Relaxed structures from a DFT study of the MnP-type NiSi(010) / 7 N atoms per nm² / MnP-type NiSi(010) junction

They can include metastable forms and reference structures, such as a clean host or a free molecule. Learned potentials proposed many of the starting structures, and made any amorphous part.

One of the parted halves (4 N, 28 Ni and 28 Si atoms), relaxed in r2SCAN with the first 24 atoms held:
60
Lattice="7.5598 0 0 0.6486 7.5319 0 0 0 37" pbc="T T F"
Si 1.579 0.156 6.5
Si 6.043 0.783 6.5
Ni 2.607 2.285 6.5
Ni 0.377 3.708 6.5
Si 5.684 3.922 6.5
Si 2.587 4.549 6.5
Ni 6.711 6.051 6.5
Ni 4.482 7.474 6.5
Ni 0 0 8.172
Si 4.124 1.502 8.172
Si 1.027 2.13 8.172
Ni 6.333 2.343 8.172
Ni 4.104 3.766 8.172
Si 0.668 5.268 8.172
Si 5.132 5.896 8.172
Ni 2.878 6.109 8.172
Si 1.579 0.156 9.844
Si 6.043 0.783 9.844
Ni 2.607 2.285 9.844
Ni 0.377 3.708 9.844
Si 5.684 3.922 9.844
Si 2.587 4.549 9.844
Ni 6.711 6.051 9.844
Ni 4.482 7.474 9.844
Ni 7.555 0.003 11.504
Si 4.14 1.504 11.508
Si 1.024 2.114 11.507
Ni 6.33 2.349 11.503
Ni 4.099 3.769 11.504
Si 0.685 5.27 11.508
Si 5.128 5.88 11.507
Ni 2.875 6.115 11.504
Ni 2.611 2.279 13.147
Ni 0.384 3.702 13.147
Ni 6.715 6.045 13.147
Ni 4.489 7.467 13.147
Si 1.578 0.151 13.198
Si 6.048 0.785 13.198
Si 5.681 3.917 13.198
Si 2.592 4.551 13.198
Ni 7.556 0.014 14.811
Si 4.123 1.461 14.831
Si 1.068 2.126 14.831
Ni 6.319 2.349 14.813
Ni 4.1 3.78 14.812
Si 0.667 5.227 14.831
Si 5.172 5.892 14.831
Ni 2.863 6.115 14.812
Ni 2.601 2.164 16.466
Ni 0.497 3.702 16.466
Ni 6.706 5.93 16.466
Ni 4.601 7.468 16.466
Si 1.385 0.285 16.734
Si 5.928 0.986 16.735
Si 5.489 4.051 16.735
Si 2.473 4.752 16.736
N 6.419 2.639 16.968
N 3.801 3.705 16.97
N 2.963 6.405 16.969
N 7.905 7.472 16.969

One of the parted halves (28 Ni and 28 Si atoms), relaxed in r2SCAN with the first 24 atoms held:
56
Lattice="7.5598 0 0 0.6486 7.5319 0 0 0 37" pbc="T T F"
Ni 2.548 1.345 25.474
Si 6.671 2.848 25.474
Si 3.575 3.475 25.474
Ni 1.321 3.688 25.474
Ni 6.652 5.111 25.474
Si 3.216 6.614 25.474
Si 7.679 7.241 25.474
Ni 5.425 7.454 25.474
Ni 6.381 1.288 27.146
Si 4.127 1.501 27.146
Si 1.031 2.128 27.146
Ni 5.154 3.631 27.146
Ni 2.925 5.053 27.146
Si 0.671 5.267 27.146
Si 5.135 5.894 27.146
Ni 1.699 7.397 27.146
Ni 2.548 1.345 28.818
Si 6.671 2.848 28.818
Si 3.575 3.475 28.818
Ni 1.321 3.688 28.818
Ni 6.652 5.111 28.818
Si 3.216 6.614 28.818
Si 7.679 7.241 28.818
Ni 5.425 7.454 28.818
Ni 2.533 1.366 18.946
Si 6.745 2.887 18.863
Si 3.528 3.403 18.862
Ni 1.301 3.703 18.945
Ni 6.636 5.131 18.945
Si 3.29 6.654 18.866
Si 7.631 7.168 18.864
Ni 5.405 7.469 18.946
Ni 6.388 1.296 20.479
Si 4.138 1.49 20.473
Si 1.039 2.115 20.474
Ni 5.143 3.623 20.478
Ni 2.932 5.061 20.478
Si 0.682 5.255 20.473
Si 5.143 5.88 20.473
Ni 1.686 7.389 20.477
Si 6.679 2.85 22.13
Si 3.57 3.467 22.129
Si 3.223 6.616 22.13
Si 7.674 7.233 22.129
Ni 2.546 1.344 22.168
Ni 1.32 3.689 22.17
Ni 6.65 5.11 22.169
Ni 5.424 7.455 22.169
Ni 6.387 1.281 23.805
Si 4.134 1.509 23.817
Si 1.021 2.122 23.817
Ni 5.157 3.623 23.805
Ni 2.932 5.047 23.805
Si 0.678 5.275 23.817
Si 5.124 5.888 23.817
Ni 1.702 7.389 23.804

One of the parted halves (1 N, 28 Ni and 28 Si atoms), relaxed in r2SCAN with the first 24 atoms held:
57
Lattice="7.5598 0 0 0.6486 7.5319 0 0 0 37" pbc="T T F"
Si 1.579 0.156 6.5
Si 6.043 0.783 6.5
Ni 2.607 2.285 6.5
Ni 0.377 3.708 6.5
Si 5.684 3.922 6.5
Si 2.587 4.549 6.5
Ni 6.711 6.051 6.5
Ni 4.482 7.474 6.5
Ni 0 0 8.172
Si 4.124 1.502 8.172
Si 1.027 2.13 8.172
Ni 6.333 2.343 8.172
Ni 4.104 3.766 8.172
Si 0.668 5.268 8.172
Si 5.132 5.896 8.172
Ni 2.878 6.109 8.172
Si 1.579 0.156 9.844
Si 6.043 0.783 9.844
Ni 2.607 2.285 9.844
Ni 0.377 3.708 9.844
Si 5.684 3.922 9.844
Si 2.587 4.549 9.844
Ni 6.711 6.051 9.844
Ni 4.482 7.474 9.844
Ni 7.557 0.004 11.518
Si 4.139 1.517 11.493
Si 1.022 2.129 11.507
Ni 6.333 2.35 11.514
Ni 4.099 3.771 11.496
Si 0.674 5.26 11.516
Si 5.121 5.873 11.493
Ni 2.866 6.107 11.514
Ni 6.707 6.056 13.136
Ni 4.486 7.469 13.108
Si 1.585 0.176 13.183
Si 6.05 0.798 13.203
Ni 2.607 2.279 13.151
Ni 0.38 3.696 13.197
Si 5.696 3.907 13.182
Si 2.582 4.538 13.189
Ni 0.015 0.017 14.848
Si 4.117 1.471 14.81
Ni 4.119 3.763 14.759
Si 0.668 5.301 14.815
Si 5.102 5.9 14.799
Ni 2.857 6.112 14.83
Si 1.051 2.132 14.893
Ni 6.329 2.325 14.934
Ni 6.696 5.983 16.332
Ni 2.685 2.251 16.407
Ni 0.447 3.747 16.38
Ni 4.502 7.42 16.364
Si 1.642 0.233 16.482
Si 5.955 0.69 16.476
Si 5.656 3.975 16.52
Si 2.561 4.635 16.58
N 3.968 3.699 16.961

One of the parted halves (3 N, 28 Ni and 28 Si atoms), relaxed in r2SCAN with the first 24 atoms held:
59
Lattice="7.5598 0 0 0.6486 7.5319 0 0 0 37" pbc="T T F"
Ni 2.548 1.345 25.474
Si 6.671 2.848 25.474
Si 3.575 3.475 25.474
Ni 1.321 3.688 25.474
Ni 6.652 5.111 25.474
Si 3.216 6.614 25.474
Si 7.679 7.241 25.474
Ni 5.425 7.454 25.474
Ni 6.381 1.288 27.146
Si 4.127 1.501 27.146
Si 1.031 2.128 27.146
Ni 5.154 3.631 27.146
Ni 2.925 5.053 27.146
Si 0.671 5.267 27.146
Si 5.135 5.894 27.146
Ni 1.699 7.397 27.146
Ni 2.548 1.345 28.818
Si 6.671 2.848 28.818
Si 3.575 3.475 28.818
Ni 1.321 3.688 28.818
Ni 6.652 5.111 28.818
Si 3.216 6.614 28.818
Si 7.679 7.241 28.818
Ni 5.425 7.454 28.818
N 6.336 1.022 18.256
N 5.422 3.711 18.343
N 2.818 4.925 18.376
Si 6.772 2.679 18.563
Si 3.717 3.455 18.551
Ni 1.225 3.709 18.848
Si 3.273 6.59 18.808
Si 7.706 7.109 18.804
Ni 2.617 1.469 18.948
Ni 6.622 5.187 18.908
Ni 5.355 7.504 18.906
Si 1.025 2.155 20.44
Ni 1.711 7.382 20.39
Ni 6.419 1.291 20.506
Si 4.155 1.523 20.525
Ni 5.164 3.616 20.499
Ni 2.933 5.057 20.524
Si 0.64 5.231 20.509
Si 5.144 5.93 20.503
Ni 2.543 1.347 22.129
Si 6.676 2.849 22.127
Si 3.586 3.491 22.122
Si 3.211 6.614 22.134
Si 7.691 7.245 22.112
Ni 1.326 3.678 22.159
Ni 6.653 5.116 22.182
Ni 5.429 7.461 22.186
Ni 6.385 1.284 23.815
Si 4.125 1.514 23.804
Si 1.026 2.121 23.808
Ni 5.158 3.624 23.817
Ni 2.93 5.044 23.821
Si 0.681 5.276 23.813
Si 5.12 5.887 23.818
Ni 1.704 7.392 23.795
